Relaxed structures: GeIrF6

The Ir and Ge atoms of GeIrF6 were arranged in different patterns on the sites that they share. All patterns used one cell of 24 atoms with 6 of these sites, and the atoms and the lattice relaxed.

GeIrF6 (P3), relaxed in r2SCAN (VASP):
{"group": "P3", "cell": {"a": 4.992, "c": 14.318}, "sites": [["F", "3d", 0.0183, 0.6522, 0.7367], ["F", "3d", 0.0191, 0.6853, 0.0678], ["F", "3d", 0.0386, 0.3517, 0.5856], ["F", "3d", 0.3299, 0.0011, 0.9019], ["F", "3d", 0.3605, 0.0392, 0.2783], ["F", "3d", 0.3712, 0.3318, 0.4248], ["Ge", "1b", "1/3", "2/3", 0.1513], ["Ge", "1b", "1/3", "2/3", 0.6616], ["Ge", "1c", "2/3", "1/3", 0.3423], ["Ir", "1a", 0, 0, 0.5001], ["Ir", "1a", 0, 0, 0.9838], ["Ir", "1c", "2/3", "1/3", 0.8223]]}

GeIrF6 (P3), relaxed in PBEsol (GPAW):
{"group": "P3", "cell": {"a": 5.032, "c": 14.333}, "sites": [["F", "3d", 0.0165, 0.6917, 0.0712], ["F", "3d", 0.0209, 0.3234, 0.5715], ["F", "3d", 0.3349, 0.0066, 0.9118], ["F", "3d", 0.3556, 0.3383, 0.7526], ["F", "3d", 0.3626, 0.3252, 0.4156], ["F", "3d", 0.368, 0.035, 0.2696], ["Ge", "1b", "1/3", "2/3", 0.1557], ["Ge", "1b", "1/3", "2/3", 0.6632], ["Ge", "1c", "2/3", "1/3", 0.3368], ["Ir", "1a", 0, 0, 0.4916], ["Ir", "1a", 0, 0, 0.9891], ["Ir", "1c", "2/3", "1/3", 0.8331]]}

GeIrF6 (P-3), spin-polarized, relaxed in r2SCAN (VASP):
{"group": "P-3", "cell": {"a": 5.051, "c": 14.132}, "sites": [["F", "6g", 0.0034, 0.3336, 0.9215], ["F", "6g", 0.0085, 0.6523, 0.7602], ["F", "6g", 0.0235, 0.3024, 0.5748], ["Ge", "1b", 0, 0, 0.5], ["Ge", "2d", "1/3", "2/3", 0.3353], ["Ir", "1a", 0, 0, 0], ["Ir", "2d", "1/3", "2/3", 0.8408]]}

GeIrF6 (P-3), spin-polarized, relaxed in PBEsol (GPAW):
{"group": "P-3", "cell": {"a": 5.086, "c": 14.123}, "sites": [["F", "6g", 0.0022, 0.2927, 0.5753], ["F", "6g", 0.0087, 0.3332, 0.9228], ["F", "6g", 0.0142, 0.6488, 0.7634], ["Ge", "1b", 0, 0, 0.5], ["Ge", "2d", "1/3", "2/3", 0.3325], ["Ir", "1a", 0, 0, 0], ["Ir", "2d", "1/3", "2/3", 0.844]]}
